Relaxed structures from a DFT study of an O vacancy near the interface of amorphous HfO2 on amorphous In3GaZn2O8

They can include metastable forms and reference structures, such as a clean host or a free molecule. Learned potentials proposed many of the starting structures, and made any amorphous part.

A reaction's end (Ga10H2Hf40In30O159Zn20, charge +2), relaxed in r2SCAN:
261
Lattice="11 0 0 0 11 0 0 0 26.6804" pbc="T T T"
O 4.382 5.723 0.328
In 1.749 9.246 0.299
O 5.101 10.984 0.52
Ga 0.845 4.072 0.75
O 3.505 8.247 0.727
O 10.515 5.377 0.903
In 9.636 1.821 0.958
Zn 5.074 1.855 1.089
O 0.431 7.761 1.129
O 7.013 5.277 1.413
Zn 6.917 7.371 1.434
O 7.444 9.652 1.482
O 8.868 7.329 1.567
In 9.635 9.377 1.809
O 0.574 2.606 1.909
O 0.718 10.186 1.934
In 1.863 0.944 2.046
O 1.948 5.03 2.002
In 4.867 9.493 1.98
In 3.671 6.482 2.106
Zn 7.236 0.392 2.318
In 8.888 5.255 2.33
O 3.565 2.151 2.409
Ga 0.751 6.444 2.421
O 9.25 0.396 2.486
O 6.418 2.247 2.519
Zn 5.936 4.104 2.464
O 9.134 3.19 2.754
O 5.398 7.59 2.761
O 3.138 10.393 2.963
Zn 3.028 3.777 3.322
O 2.141 7.317 3.308
O 4.598 5.002 3.472
O 5.798 10.681 3.559
O 10.518 5.894 3.669
Zn 4.282 0.868 3.805
In 1.57 9.221 3.764
O 10.284 9.071 3.905
Zn 7.758 2.416 3.964
In 10.971 3.408 3.969
O 0.697 1.288 4.234
O 7.888 5.624 4.219
In 9.965 0.119 4.522
In 5.761 6.573 4.661
In 9.241 7.363 4.68
O 1.847 3.871 4.835
O 8.02 0.673 4.947
O 7.278 8.076 4.909
In 6.645 9.928 5.349
O 3.512 1.384 5.439
O 9.77 3.657 5.638
O 7.032 3.083 5.654
Ga 8.061 4.645 5.831
O 3.854 6.89 5.75
O 1.867 9.178 5.828
In 1.546 1.357 6.196
In 2.588 5.257 6.219
O 6.287 5.471 6.339
O 4.739 9.713 6.369
O 10.717 0.097 6.514
O 9.87 7.996 6.551
Ga 3.392 8.437 6.613
Ga 4.238 0.437 6.849
Zn 5.461 3.582 6.834
In 7.609 1.443 6.948
Zn 0.303 9.213 6.969
O 7.46 10.373 7.223
O 5.546 1.577 7.41
O 8.781 5.37 7.41
O 0.972 5.576 7.439
O 3.775 4.184 7.492
In 10.517 4.028 7.662
O 2.701 0.399 7.835
O 0.827 2.347 7.926
Ga 9.09 7.116 7.918
O 9.043 2.346 8.089
Zn 6.404 6.051 8.133
O 2.946 8.108 8.429
In 10.309 0.61 8.54
O 7.491 7.594 8.742
O 6.317 4.076 8.779
O 0.501 9.771 8.871
Zn 1.349 6.694 8.977
In 7.002 9.712 9.109
O 10.348 7.051 9.27
Zn 5.369 1.331 9.407
Zn 2.083 2.081 9.375
In 2.615 9.981 9.435
In 4.309 4.465 9.525
O 4.9 10.4 9.607
O 7.235 1.192 9.72
O 5.277 6.422 9.742
O 9.043 10.052 9.723
In 7.973 3.353 9.757
O 9.979 4.284 9.798
O 3.961 2.473 9.915
O 2.632 5.639 10.187
Ga 10.484 8.809 10.25
O 10.405 1.251 10.488
In 3.67 7.399 10.611
O 2.272 0.545 10.726
O 1.272 7.909 10.732
Ga 9.72 5.943 10.77
In 6.919 7.083 11.026
In 8.523 0.586 11.235
O 1.603 3.035 11.197
O 7.929 5.285 11.186
O 6.58 9.122 11.174
O 9.093 7.686 11.311
In 10.562 3.072 11.587
O 3.449 9.175 11.604
Ga 5.072 10.152 11.575
Zn 0.725 0.401 11.815
O 8.454 2.716 11.784
In 3.514 1.963 11.958
O 10.779 9.704 12.038
O 3.984 4.087 12.137
In 2.005 4.867 12.083
O 10.813 5.289 12.168
O 5.379 0.909 12.255
O 5.177 6.823 12.464
In 1.326 8.379 12.772
Zn 7.995 4.244 12.905
O 8.064 10.748 13.049
O 10.776 1.51 13.113
In 9.046 8.817 13.066
Ga 4.923 5.172 13.232
O 2.147 6.49 13.47
O 2.526 1.021 13.568
O 5.148 9.875 13.681
O 6.34 4.183 13.821
O 10.607 7.616 13.89
Zn 5.741 8.037 13.927
O 1.134 3.958 14.009
O 7.604 7.684 13.989
Hf 6.312 0.432 14.212
Hf 10.975 5.706 14.284
Zn 3.317 10.403 14.303
O 9.204 4.655 14.413
Zn 9.686 0.67 14.563
Hf 1.081 2.059 14.683
O 2.197 8.797 14.697
O 4.212 5.315 14.997
O 5.147 1.95 15.097
O 8.03 0.383 15.415
Hf 3.026 6.994 15.376
O 0.423 10.978 15.367
Zn 8.263 6.719 15.472
O 10.243 2.362 15.57
O 4.821 7.949 15.659
Hf 5.681 3.933 15.758
O 1.267 6.02 16.017
H 9.783 6.229 16.034
O 2.409 2.313 16.212
O 5.812 10.759 16.175
Hf 9.06 3.762 16.317
O 6.962 5.402 16.33
O 3.106 10.709 16.279
O 7.347 2.764 16.363
Hf 1.329 9.835 16.639
H 0.543 4.745 16.702
Hf 4.328 1.168 16.844
O 7.644 7.935 17.015
Hf 5.794 8.911 17.153
Hf 7.777 0.892 17.323
O 0.208 4.04 17.31
O 2.565 7.887 17.335
O 4.485 3.446 17.355
O 10.8 8.348 17.381
O 9.489 10.728 17.688
Hf 2.208 3.3 17.901
Hf 0.908 6.761 17.945
O 8.804 4.784 18.048
O 9.22 2.166 18.182
O 5.936 1.282 18.314
Hf 7.144 6.039 18.292
O 5.367 7.383 18.443
Hf 9.015 8.844 18.352
O 4.535 9.896 18.521
O 7.23 10.033 18.491
O 1.294 10.746 18.467
O 3.382 1.816 18.691
O 2.2 5.164 18.753
O 0.885 2.255 19.054
Hf 10.515 0.629 19.207
O 6.074 4.753 19.209
Hf 10.106 3.729 19.361
Hf 5.271 2.991 19.467
O 10.759 5.893 19.486
O 8.386 7.197 19.477
Hf 3.735 8.166 19.463
O 1.571 7.718 19.736
O 10.058 9.468 19.983
Hf 5.921 10.719 20.032
Hf 2.514 0.674 20.142
O 6.857 2.417 20.5
O 8.714 4.515 20.604
O 9.842 2.007 20.65
Hf 1.576 5.727 20.724
O 3.67 6.551 20.693
O 4.535 1.031 20.75
O 2.724 9.727 20.763
O 5.094 9.039 20.919
O 0.623 0.218 21.001
O 4.318 3.702 21.132
O 0.475 4.017 21.058
Hf 9.337 6.335 21.137
Hf 0.705 9.101 21.232
O 7.366 10.621 21.359
O 2.3 1.95 21.732
O 0.156 6.979 21.859
Hf 7.573 3.472 21.974
Hf 0.292 2.154 22.111
O 8.09 7.597 22.09
Hf 4.453 5.493 22.271
O 6.464 5.186 22.357
O 2.297 5.619 22.591
Hf 3.923 9.139 22.643
Hf 4.178 2.15 22.669
Hf 8.238 9.514 22.67
O 1.988 8.565 22.838
O 10.263 9.393 22.795
O 8.907 5.314 23.016
O 4.206 0.041 23.129
O 6.242 2.354 23.213
O 8.984 2.581 23.24
O 4.835 7.367 23.277
O 4.082 4.036 23.639
O 0.611 0.675 23.729
O 0.485 3.26 23.824
Hf 7.307 6.567 23.799
Hf 1.39 6.872 23.871
O 8.649 10.904 24.238
O 7.301 8.629 24.257
Hf 9.764 4.205 24.547
O 3.242 1.839 24.575
Hf 7.562 1.682 24.655
Hf 10.534 10.241 24.716
O 6.159 0.186 24.917
O 10.967 5.902 24.908
O 3.791 9.191 24.859
O 5.795 5.782 24.983
O 2.838 6.301 25.075
Hf 4.15 0.119 25.286
Hf 1.2 1.882 25.283
O 0.616 8.496 25.256
O 8.051 3.506 25.426
O 8.463 6.223 25.449
Hf 3.876 4.293 25.614
Hf 4.533 7.369 25.606
Hf 7.303 9.89 26.091
O 10.873 0.547 26.216
O 10.607 3.104 26.189
O 9.308 9.138 26.216
O 2.18 3.505 26.291
Zn 6.772 4.646 26.298
O 5.309 3.126 26.358
Hf 10.056 7.107 26.364
O 2.41 0.297 26.52
O 7.963 0.959 26.616
O 6.083 8.272 26.561

A reaction's end (Ga10H2Hf40In30O159Zn20, charge +2), relaxed in r2SCAN:
261
Lattice="11 0 0 0 11 0 0 0 26.6804" pbc="T T T"
O 4.377 5.725 0.346
In 1.742 9.248 0.295
O 5.098 10.98 0.518
Ga 0.845 4.074 0.749
O 3.491 8.246 0.741
O 10.521 5.384 0.914
In 9.632 1.823 0.953
Zn 5.081 1.852 1.075
O 0.421 7.771 1.136
O 7.006 5.28 1.431
Zn 6.918 7.375 1.44
O 7.446 9.645 1.491
O 8.867 7.329 1.589
In 9.64 9.377 1.808
O 0.581 2.607 1.91
O 0.724 10.189 1.939
In 1.872 0.943 2.032
O 1.949 5.026 2.007
In 4.87 9.487 1.974
In 3.671 6.482 2.121
Zn 7.241 0.393 2.304
In 8.888 5.253 2.329
O 3.572 2.151 2.399
Ga 0.748 6.443 2.415
O 9.257 0.395 2.481
O 6.411 2.243 2.521
Zn 5.928 4.098 2.465
O 9.139 3.188 2.747
O 5.399 7.589 2.775
O 3.147 10.396 2.963
Zn 3.029 3.772 3.312
O 2.135 7.308 3.319
O 4.599 4.997 3.487
O 5.806 10.678 3.554
O 10.527 5.881 3.671
Zn 4.298 0.873 3.788
In 1.583 9.219 3.759
Zn 7.766 2.411 3.945
O 10.299 9.069 3.908
In 10.984 3.41 3.954
O 0.708 1.289 4.23
O 7.903 5.619 4.224
In 9.985 0.115 4.512
In 5.784 6.561 4.661
In 9.26 7.358 4.673
O 1.86 3.851 4.84
O 8.037 0.664 4.926
O 7.299 8.066 4.913
In 6.658 9.918 5.328
O 3.537 1.378 5.432
O 7.058 3.078 5.641
O 9.796 3.663 5.63
O 3.88 6.881 5.75
Ga 8.087 4.639 5.83
O 1.895 9.172 5.825
In 1.571 1.362 6.177
In 2.618 5.247 6.199
O 6.314 5.463 6.343
O 4.764 9.703 6.374
O 10.747 0.078 6.507
O 9.905 7.968 6.55
Ga 3.415 8.428 6.608
Ga 4.262 0.43 6.838
Zn 5.487 3.571 6.811
In 7.638 1.424 6.912
Zn 0.33 9.196 6.962
O 7.493 10.357 7.2
O 5.58 1.563 7.392
O 8.803 5.344 7.427
O 1.01 5.572 7.432
O 3.799 4.163 7.473
In 10.562 4.023 7.639
O 2.728 0.406 7.83
O 0.855 2.339 7.914
Ga 9.121 7.096 7.918
O 9.09 2.315 8.042
Zn 6.45 6.037 8.138
O 2.974 8.1 8.429
In 10.344 0.581 8.529
O 7.526 7.585 8.74
O 6.353 4.045 8.755
O 0.54 9.743 8.876
Zn 1.384 6.689 8.968
In 7.026 9.692 9.077
Zn 2.136 2.075 9.34
O 10.375 7.019 9.276
Zn 5.419 1.338 9.384
In 2.659 9.98 9.422
In 4.354 4.464 9.493
O 4.936 10.413 9.586
O 7.287 1.177 9.707
In 8.037 3.304 9.67
O 5.318 6.414 9.741
O 9.074 10.012 9.708
O 10.016 4.251 9.792
O 4.009 2.474 9.906
O 2.676 5.621 10.166
Ga 10.516 8.774 10.252
O 10.406 1.227 10.478
In 3.701 7.388 10.611
O 2.298 0.549 10.709
Ga 9.739 5.91 10.77
O 1.29 7.852 10.754
O 7.919 5.271 11.091
In 6.944 7.102 11.051
In 8.542 0.513 11.229
O 1.643 3.031 11.156
O 6.607 9.14 11.153
O 9.124 7.651 11.326
In 10.603 3.043 11.573
O 3.474 9.191 11.558
Ga 5.099 10.171 11.553
Zn 0.746 0.372 11.782
O 8.483 2.678 11.763
In 3.553 1.958 11.936
In 2.047 4.851 12.044
O 10.809 9.676 12.033
O 5.442 0.93 12.235
O 4.045 4.073 12.165
O 10.776 5.222 12.202
O 5.131 6.844 12.438
Zn 7.687 4.108 12.634
In 1.359 8.369 12.78
O 10.826 1.492 13.09
In 9.097 8.764 13.102
O 8.119 10.703 13.068
Ga 4.877 5.225 13.28
O 2.188 6.473 13.445
O 2.597 1.006 13.549
O 5.156 9.905 13.657
O 7.552 7.621 13.845
O 1.215 3.92 13.939
O 6.434 4.43 13.896
O 10.654 7.597 13.938
Zn 5.705 8.076 13.885
Hf 6.332 0.45 14.218
Hf 0.134 5.681 14.284
Zn 3.349 10.394 14.334
Zn 9.73 0.671 14.556
Hf 1.17 2.029 14.648
O 2.235 8.791 14.692
O 4.186 5.305 15.02
O 5.178 1.971 15.077
O 9.354 5.182 15.091
O 8.048 0.485 15.391
Zn 7.887 6.578 15.374
Hf 3.057 7.014 15.418
O 0.449 10.978 15.36
O 10.34 2.409 15.5
O 4.856 7.976 15.65
Hf 5.697 3.933 15.817
O 1.275 6.07 15.977
O 2.411 2.373 16.221
O 5.839 10.785 16.175
O 3.109 10.738 16.285
O 7.393 2.834 16.388
Hf 9.233 3.678 16.505
O 6.697 5.521 16.494
Hf 1.328 9.824 16.663
Hf 4.307 1.215 16.859
O 7.676 7.955 16.944
H 9.958 6.58 16.961
Hf 5.811 8.931 17.169
Hf 7.74 0.899 17.317
O 4.562 3.44 17.377
O 2.584 7.844 17.359
O 10.88 8.399 17.402
O 0.114 4.114 17.547
H 9.709 6.066 17.477
O 9.456 10.73 17.67
Hf 2.006 3.336 17.907
Hf 0.87 6.627 17.923
O 8.68 4.775 18.137
O 9.218 2.141 18.195
O 5.911 1.286 18.314
Hf 9.032 8.83 18.309
Hf 7.034 6.052 18.418
O 5.361 7.426 18.471
O 4.514 9.91 18.513
O 7.218 10.026 18.493
O 1.269 10.753 18.465
O 3.327 1.867 18.674
O 2.219 5.173 18.789
O 0.861 2.2 19.137
Hf 10.469 0.595 19.239
Hf 10.086 3.728 19.444
O 5.986 4.794 19.382
Hf 3.67 8.185 19.444
Hf 5.204 2.993 19.48
O 8.369 7.233 19.485
O 10.726 5.895 19.553
O 1.525 7.702 19.735
O 10.039 9.489 19.966
Hf 5.899 10.728 20.035
Hf 2.48 0.699 20.122
O 6.814 2.411 20.496
O 4.502 1.05 20.732
O 9.8 1.988 20.686
O 8.682 4.543 20.67
O 3.642 6.594 20.715
O 2.697 9.728 20.736
Hf 1.556 5.751 20.751
O 5.072 9.062 20.918
O 0.602 0.204 21.017
O 0.468 4.01 21.082
O 4.263 3.699 21.161
Hf 9.308 6.365 21.166
Hf 0.689 9.096 21.223
O 7.346 10.642 21.364
O 2.274 1.937 21.745
O 0.135 6.989 21.898
Hf 7.52 3.462 21.973
Hf 0.276 2.138 22.122
O 8.035 7.618 22.099
Hf 4.435 5.496 22.268
O 6.442 5.184 22.393
O 2.284 5.631 22.611
Hf 3.908 9.136 22.631
Hf 4.146 2.153 22.677
Hf 8.205 9.533 22.681
O 1.969 8.576 22.834
O 10.226 9.402 22.794
O 4.195 0.036 23.125
O 8.898 5.368 23.061
O 6.209 2.352 23.229
O 8.94 2.604 23.252
O 4.822 7.372 23.289
O 0.595 0.673 23.736
O 4.064 4.045 23.653
O 0.461 3.253 23.831
Hf 7.285 6.58 23.818
Hf 1.373 6.888 23.887
O 7.283 8.642 24.28
O 8.629 10.921 24.252
Hf 9.747 4.208 24.548
O 3.22 1.831 24.574
Hf 7.535 1.698 24.672
Hf 10.512 10.243 24.715
O 6.143 0.189 24.922
O 10.951 5.907 24.921
O 3.765 9.192 24.867
O 5.776 5.79 25.003
O 2.82 6.311 25.098
Hf 4.137 0.116 25.28
Hf 1.188 1.884 25.288
O 0.601 8.503 25.258
O 8.05 3.511 25.458
O 8.431 6.244 25.489
Hf 3.874 4.303 25.624
Hf 4.515 7.376 25.614
Hf 7.287 9.896 26.1
O 10.861 0.548 26.22
O 10.603 3.112 26.198
O 9.296 9.142 26.224
O 5.311 3.126 26.35
O 2.178 3.504 26.292
Zn 6.771 4.666 26.309
Hf 10.041 7.109 26.37
O 2.402 0.3 26.526
O 7.941 0.963 26.635
O 6.061 8.283 26.583

A reaction's end (Ga10H2Hf40In30O159Zn20, charge +2), relaxed in HSE06:
261
Lattice="11 0 0 0 11 0 0 0 26.6804" pbc="T T T"
O 4.355 5.771 0.326
In 1.727 9.241 0.289
O 5.071 -0.001 0.523
O 3.492 8.28 0.72
Ga 0.825 4.069 0.753
O 10.501 5.383 0.904
In 9.632 1.816 0.956
Zn 5.079 1.862 1.107
O 0.415 7.769 1.11
O 7.034 5.292 1.418
Zn 6.906 7.384 1.429
O 7.444 9.671 1.473
O 8.861 7.349 1.554
In 9.627 9.388 1.802
O 0.593 2.582 1.901
O 0.712 10.193 1.921
In 1.889 0.934 1.976
O 1.94 5.053 1.967
In 4.85 9.512 1.978
In 3.67 6.512 2.108
In 8.899 5.266 2.345
Zn 7.227 0.386 2.351
O 3.564 2.141 2.427
Zn 5.947 4.117 2.448
Ga 0.744 6.455 2.403
O 9.248 0.403 2.481
O 6.447 2.264 2.516
O 9.174 3.205 2.765
O 5.387 7.617 2.761
O 3.117 10.399 2.948
Zn 3.029 3.806 3.273
O 2.132 7.346 3.268
O 4.61 5.027 3.444
O 5.773 10.685 3.573
O 10.501 5.96 3.65
In 1.555 9.23 3.742
Zn 4.231 0.851 3.838
O 10.273 9.091 3.897
Zn 7.78 2.43 3.963
In -0.001 3.366 3.99
O 7.903 5.629 4.229
O 0.671 1.288 4.292
In 9.956 0.117 4.521
In 5.765 6.573 4.662
In 9.236 7.382 4.673
O 1.854 3.954 4.77
O 8.018 0.662 4.938
O 7.275 8.085 4.889
In 6.635 9.923 5.349
O 3.477 1.325 5.494
O 9.804 3.671 5.64
O 7.074 3.084 5.666
O 3.844 6.881 5.725
Ga 8.095 4.648 5.835
O 1.868 9.206 5.8
In 1.532 1.202 6.24
In 2.603 5.235 6.217
O 6.319 5.482 6.333
O 4.744 9.698 6.363
O 10.684 0.039 6.527
O 9.897 7.928 6.549
Ga 3.385 8.432 6.587
Zn 5.508 3.581 6.844
Ga 4.256 0.409 6.893
In 7.632 1.429 6.934
Zn 0.306 9.174 6.967
O 7.453 10.368 7.22
O 5.574 1.561 7.399
O 8.808 5.321 7.437
O 3.826 4.207 7.483
O 1.017 5.505 7.474
In 10.551 3.972 7.662
O 2.731 0.323 7.893
O 0.844 2.274 7.923
Ga 9.156 7.051 7.935
O 9.069 2.299 8.081
Zn 6.45 6.024 8.14
O 2.942 8.083 8.386
In 10.304 0.57 8.556
O 7.556 7.555 8.748
O 6.361 4.06 8.8
O 0.5 9.742 8.873
Zn 1.432 6.679 8.976
In 7.049 9.651 9.095
O 10.415 7.013 9.289
Zn 5.434 1.31 9.401
Zn 2.134 1.99 9.355
In 4.346 4.442 9.508
In 2.619 9.878 9.485
O 5.014 10.378 9.594
O 9.053 10.038 9.735
O 7.291 1.244 9.778
In 8.016 3.327 9.777
O 10.009 4.238 9.797
O 5.319 6.396 9.756
O 4.003 2.449 9.895
O 2.696 5.623 10.22
Ga 10.505 8.784 10.254
O 10.425 1.207 10.501
O 2.315 0.483 10.737
In 3.754 7.327 10.731
O 1.355 7.953 10.73
Ga 9.777 5.898 10.778
In 6.974 7.037 11.015
O 1.654 2.982 11.183
O 7.993 5.262 11.215
O 6.652 9.066 11.175
In 8.55 0.565 11.265
O 9.151 7.648 11.306
In 10.621 3.03 11.568
O 3.556 9.157 11.561
Ga 5.164 10.124 11.551
Zn 0.742 0.357 11.801
O 8.532 2.702 11.818
In 3.572 1.918 11.92
O 10.798 9.661 12.047
O 4.051 4.035 12.147
In 2.071 4.794 12.083
O 5.443 0.886 12.237
O 10.876 5.234 12.163
O 5.223 6.79 12.47
In 1.311 8.32 12.78
Zn 8.099 4.22 12.955
O 10.838 1.49 13.127
In 9.073 8.752 13.066
O 8.132 10.697 13.075
Ga 4.985 5.129 13.235
O 2.2 6.453 13.422
O 2.653 0.989 13.562
O 5.23 9.867 13.678
O 6.443 4.234 13.855
O 10.633 7.54 13.883
Zn 5.801 8.021 13.943
O 1.226 3.897 13.968
O 7.655 7.635 14.018
Hf 6.351 0.462 14.191
Hf 0.075 5.641 14.288
Zn 3.396 10.341 14.308
O 9.343 4.558 14.503
Zn 9.765 0.626 14.598
Hf 1.204 1.996 14.624
O 2.243 8.765 14.647
O 4.266 5.316 14.972
O 5.228 1.987 15.101
Hf 3.071 6.971 15.341
O 0.466 10.878 15.324
O 8.044 0.588 15.381
Zn 8.229 6.726 15.574
O 10.459 2.282 15.674
O 4.825 7.995 15.661
Hf 5.779 3.97 15.793
O 1.34 6.01 15.938
H 9.772 6.239 16.129
O 2.443 2.358 16.209
O 5.855 10.817 16.173
O 3.126 10.726 16.27
Hf 9.334 3.682 16.383
O 6.804 5.572 16.436
O 7.467 2.91 16.451
Hf 1.374 9.777 16.637
Hf 4.303 1.266 16.823
O 7.574 8.041 17.023
Hf 5.73 9.018 17.153
Hf 7.733 0.95 17.314
O 4.567 3.458 17.335
O 2.516 7.862 17.306
O 10.781 8.304 17.398
O 0.104 4.167 17.524
O 9.424 10.739 17.662
Hf 0.863 6.613 17.837
Hf 2.015 3.349 17.863
O 8.722 4.877 18.092
O 9.221 2.169 18.213
O 5.892 1.321 18.295
H 9.342 5.59 18.311
Hf 8.996 8.852 18.321
Hf 6.885 6.181 18.355
O 5.276 7.455 18.45
O 1.261 10.73 18.438
O 4.466 9.938 18.536
O 7.181 10.08 18.519
O 3.323 1.917 18.669
O 2.201 5.178 18.764
O 0.861 2.202 19.083
Hf 10.48 0.582 19.204
O 6.003 4.8 19.3
O 8.335 7.19 19.445
Hf 5.196 3.011 19.453
Hf 10.134 3.659 19.459
O 10.681 5.89 19.482
Hf 3.621 8.21 19.465
O 1.503 7.702 19.707
O 10.008 9.507 19.966
Hf 5.883 10.741 20.043
Hf 2.482 0.704 20.093
O 6.792 2.429 20.492
O 8.703 4.492 20.635
O 4.481 1.063 20.718
O 9.836 1.958 20.679
Hf 1.54 5.769 20.713
O 3.615 6.597 20.702
O 2.675 9.731 20.734
O 5.043 9.065 20.912
O 0.614 0.201 20.982
O 0.479 4.003 21.048
Hf 9.283 6.333 21.144
O 4.277 3.717 21.154
Hf 0.67 9.097 21.209
O 7.304 10.637 21.391
O 2.272 1.937 21.72
O 0.106 6.979 21.848
Hf 7.497 3.482 21.968
Hf 0.29 2.12 22.124
O 8.043 7.608 22.076
Hf 4.405 5.503 22.272
O 6.422 5.208 22.365
O 2.256 5.633 22.578
Hf 3.892 9.148 22.633
Hf 4.142 2.162 22.666
Hf 8.206 9.523 22.667
O 1.954 8.562 22.809
O 10.232 9.401 22.782
O 8.869 5.34 23.021
O 4.191 0.049 23.119
O 6.199 2.361 23.223
O 8.918 2.609 23.236
O 4.805 7.384 23.274
O 0.59 0.678 23.72
O 4.048 4.051 23.651
O 0.435 3.249 23.821
Hf 7.275 6.58 23.8
Hf 1.362 6.884 23.87
O 8.629 10.909 24.229
O 7.295 8.634 24.258
Hf 9.721 4.217 24.547
Hf 7.543 1.692 24.647
O 3.209 1.831 24.566
Hf 10.512 10.242 24.707
O 3.76 9.206 24.844
O 6.141 0.195 24.925
O 10.94 5.91 24.901
O 5.768 5.806 24.989
O 2.82 6.321 25.062
O 0.604 8.509 25.244
Hf 4.133 0.125 25.276
Hf 1.174 1.898 25.275
O 8.021 3.51 25.428
O 8.443 6.217 25.445
Hf 3.849 4.333 25.623
Hf 4.513 7.398 25.607
Hf 7.3 9.906 26.09
O 10.86 0.556 26.196
O 10.58 3.113 26.196
O 9.302 9.146 26.208
O 2.152 3.517 26.275
Zn 6.756 4.667 26.301
O 5.262 3.178 26.407
Hf 10.028 7.107 26.369
O 2.389 0.294 26.516
O 7.969 0.968 26.596
O 6.07 8.296 26.554
